Relaxed structures: Pm-3m HfRu(110) on P4/mbm V3B2(201)

3 cells of HfRu(110) on 1 of V3B2(201), with [1-11] along [010]; the film is strained by +5.0% and +2.2% in the plane and −2.8% along its normal. The learned potential PET-MAD placed the film on the substrate, for up to three pairs of terminations. DFT then relaxed up to 6 Å on each side of the interface, with the rest of the substrate held and the rest of the film rigid, and the same atoms of each slab alone.

The interface (24 B, 18 Hf, 18 Ru and 36 V atoms), relaxed in r2SCAN+rVV10:
96
Lattice="5.6981 0 0 0 8.2782 0 0 0 38.4" pbc="T T F"
B 2.177 2.188 7.157
B 0.673 6.328 7.158
V 1.088 0.287 7.361
V 1.763 4.426 7.36
V 0.043 2.614 7.51
V 2.804 6.752 7.511
V 3.809 0.863 7.907
B 3.49 3.068 7.864
V 4.736 5.003 7.908
B 5.056 7.209 7.865
B 0.621 4.132 9.164
B 2.229 8.27 9.164
V 1.838 2.246 9.36
V 1.01 6.385 9.36
V 5.696 0.453 9.573
V 2.852 4.592 9.573
V 4.674 2.784 9.884
V 3.873 6.923 9.883
B 3.483 0.875 10.07
B 5.063 5.014 10.071
B 0.627 1.96 11.211
B 2.223 6.099 11.211
V 1.834 0.047 11.384
V 1.015 4.186 11.384
V 2.852 2.399 11.672
V 5.696 6.537 11.672
V 4.681 0.606 11.958
V 3.866 4.745 11.958
B 5.066 2.83 12.121
B 3.481 6.969 12.121
B 2.217 3.919 13.275
B 0.635 8.064 13.287
V 1.013 2.009 13.447
V 1.841 6.152 13.441
V 2.851 0.215 13.742
V 0.009 4.355 13.719
V 3.862 2.554 14.012
V 4.686 6.711 14.018
B 5.066 0.647 14.202
B 3.478 4.795 14.168
B 0.645 5.884 15.339
B 2.218 1.739 15.367
V 1.847 3.973 15.502
V 1.03 8.111 15.533
V 0.016 2.167 15.815
V 2.856 6.3 15.817
V 4.704 4.519 15.986
V 3.86 0.355 16.115
B 3.479 2.625 16.237
B 5.078 6.752 16.246
B 0.672 3.691 17.444
V 0.991 5.919 17.543
B 2.206 7.809 17.513
V 1.914 1.751 17.608
V 5.68 0.005 17.91
V 4.715 2.335 17.976
V 2.852 4.131 18.022
B 5.017 4.552 18.01
V 3.914 6.434 18.092
B 3.497 0.387 18.389
Hf 1.761 7.714 20.009
Ru 0.67 2.13 20.169
Hf 5.541 4.898 20.191
Ru 4.606 7.695 20.216
Hf 3.468 2.145 20.251
Ru 2.637 5.018 20.257
Ru 2.642 0.804 22.425
Hf 5.525 0.81 22.367
Hf 1.665 3.573 22.421
Ru 4.517 3.588 22.437
Ru 0.731 6.355 22.422
Hf 3.583 6.351 22.385
Ru 0.734 2.194 24.627
Hf 3.592 2.191 24.62
Ru 2.629 4.957 24.63
Hf 5.474 4.969 24.616
Hf 1.68 7.709 24.62
Ru 4.527 7.719 24.636
Ru 2.631 0.819 26.828
Hf 5.48 0.819 26.828
Hf 1.681 3.578 26.828
Ru 4.53 3.578 26.828
Ru 0.731 6.338 26.828
Hf 3.58 6.338 26.828
Ru 0.733 2.198 29.064
Hf 3.584 2.202 29.096
Ru 2.633 4.958 29.064
Hf 5.483 4.961 29.096
Hf 1.685 7.72 29.096
Ru 4.532 7.717 29.064
Ru 2.64 0.814 31.114
Ru 4.54 3.574 31.114
Ru 0.741 6.333 31.114
Hf 5.483 0.826 31.274
Hf 1.685 3.585 31.274
Hf 3.584 6.345 31.274

The strained slab of Pm-3m HfRu(110) alone (18 Hf and 18 Ru atoms), relaxed in r2SCAN+rVV10:
36
Lattice="5.6981 0 0 0 8.2782 0 0 0 25.6" pbc="T T F"
Hf 3.603 2.196 7.301
Hf 5.503 4.955 7.301
Hf 1.704 7.713 7.301
Ru 0.775 2.168 7.438
Ru 2.674 4.928 7.438
Ru 4.574 7.687 7.438
Ru 2.659 0.802 9.498
Hf 5.505 0.802 9.465
Hf 1.707 3.562 9.466
Ru 4.558 3.561 9.498
Ru 0.76 6.321 9.498
Hf 3.606 6.321 9.466
Ru 0.759 2.18 11.719
Hf 3.607 2.181 11.705
Ru 2.658 4.94 11.719
Hf 5.506 4.941 11.705
Hf 1.708 7.7 11.705
Ru 4.558 7.699 11.719
Ru 2.657 0.801 13.907
Hf 5.506 0.801 13.907
Hf 1.707 3.561 13.907
Ru 4.556 3.561 13.907
Ru 0.757 6.32 13.907
Hf 3.607 6.32 13.907
Ru 0.76 2.181 16.142
Ru 2.659 4.94 16.142
Ru 4.558 7.699 16.142
Hf 3.61 2.184 16.175
Hf 5.51 4.944 16.175
Hf 1.711 7.703 16.175
Ru 2.667 0.797 18.192
Ru 4.566 3.556 18.192
Ru 0.767 6.316 18.192
Hf 5.51 0.808 18.353
Hf 1.711 3.568 18.353
Hf 3.61 6.327 18.353
